Relaxed surfaces of PtGe (Pnma)

Miller indices refer to the conventional cell with roughly a = 5.7 Å, b = 3.7 Å, c = 6.1 Å. A slab's termination, or an adsorbate's site, needn't be the most stable one. Unless it was free, the lattice is the bulk crystal's, which may come from another functional.

A (210) slab with CO added as an adsorbate (1 C, 16 Ge, 1 O and 16 Pt atoms), relaxed in RPBE with the first 16 atoms held:
34
Lattice="6.2204 0 0 0 9.5588 0 0 0 22.9092" pbc="T T F"
Ge 0.859 0.202 5.953
Ge 2.252 4.982 5.953
Pt 1.94 2.476 6.416
Pt 1.17 7.255 6.416
Ge 3.951 1.428 7.391
Pt 4.155 4.036 7.379
Ge 5.379 6.208 7.391
Pt 5.175 8.816 7.379
Ge 0.378 3.453 8.027
Ge 2.732 8.232 8.027
Pt 1.287 0.709 8.583
Pt 1.823 5.488 8.583
Pt 5.036 2.262 9.638
Pt 4.294 7.041 9.638
Ge 3.585 4.37 9.944
Ge 5.746 9.149 9.944
Ge 2.661 1.544 10.479
Ge 0.463 6.37 10.455
Pt 1.178 3.677 10.739
Pt 1.901 8.47 10.769
Pt 4.374 0.311 11.88
Pt 4.888 5.345 11.861
Ge 5.816 2.456 12.287
Ge 3.518 7.377 12.406
Ge 2.309 4.555 12.894
Pt 2.025 1.901 13.02
Pt 1.08 6.746 13.01
Ge 0.725 9.323 13.015
Pt 4.282 3.493 13.904
Pt 4.981 8.291 14.315
Ge 3.985 1.101 14.42
Ge 5.712 5.482 14.43
C 4.329 7.702 15.99
O 3.93 7.454 17.05

A (210) slab (16 Ge and 16 Pt atoms), relaxed in RPBE with the first 16 atoms held:
32
Lattice="6.2204 0 0 0 9.5588 0 0 0 22.9092" pbc="T T F"
Ge 0.859 0.202 5.953
Ge 2.252 4.982 5.953
Pt 1.94 2.476 6.416
Pt 1.17 7.255 6.416
Ge 3.951 1.428 7.391
Pt 4.155 4.036 7.379
Ge 5.379 6.208 7.391
Pt 5.175 8.816 7.379
Ge 0.378 3.453 8.027
Ge 2.732 8.232 8.027
Pt 1.287 0.709 8.583
Pt 1.823 5.488 8.583
Pt 5.036 2.262 9.638
Pt 4.294 7.041 9.638
Ge 3.585 4.37 9.944
Ge 5.746 9.149 9.944
Ge 2.633 1.594 10.466
Ge 0.474 6.372 10.466
Pt 1.185 3.703 10.774
Pt 1.926 8.481 10.773
Pt 4.395 0.473 11.828
Pt 4.934 5.249 11.828
Ge 5.835 2.515 12.379
Ge 3.493 7.291 12.379
Pt 2.059 1.932 13.031
Ge 2.276 4.54 13.013
Pt 1.046 6.712 13.029
Ge 0.834 9.318 13.01
Pt 4.28 3.486 14.001
Pt 5.049 8.266 13.998
Ge 3.961 0.98 14.455
Ge 5.365 5.761 14.455
